Relaxed structures: P-6m2 WN(10-10) on P-6m2 WC(10-10)

1 cell of WN(10-10) on 1 of WC(10-10), with [1-210] along [0001]; the film is strained by +0.6% and −0.4% in the plane and +0.1% along its normal. The learned potential PET-MAD placed the film on the substrate, for up to three pairs of terminations. DFT then relaxed up to 6 Å on each side of the interface, with the rest of the substrate held and the rest of the film rigid, and the same atoms of each slab alone.

The interface (5 C, 5 N and 10 W atoms), relaxed in r2SCAN+rVV10:
20
Lattice="2.8329 0 0 0 2.9049 0 0 0 35.84" pbc="T T F"
W 2.83 2.905 6.582
C 1.413 1.452 7.308
W 2.831 1.453 9.013
C 1.411 0 9.869
W 0 0 11.543
C 1.416 1.453 12.382
W 0 1.453 14.057
C 1.417 0 14.894
W 0 0 16.57
C 1.417 1.453 17.264
N 2.832 0.001 18.855
W 1.415 1.453 19.404
N 1.416 0.001 21.139
W 2.832 1.454 21.943
N 0 0 23.578
W 1.416 1.452 24.399
N 1.416 0.002 26.03
W 2.831 1.451 26.874
N 0.001 2.903 28.529
W 1.417 1.45 29.238

The strained slab of P-6m2 WN(10-10) alone (5 N and 5 W atoms), relaxed in r2SCAN+rVV10:
10
Lattice="2.8329 0 0 0 2.9049 0 0 0 24" pbc="T T F"
N 2.828 0.003 6.752
W 1.41 1.455 7.452
N 1.411 0.004 9.119
W 2.828 1.456 9.887
N 2.828 0.006 11.554
W 1.411 1.459 12.376
N 1.411 0.008 14.007
W 2.825 1.457 14.851
N 2.828 0.005 16.505
W 1.411 1.456 17.215
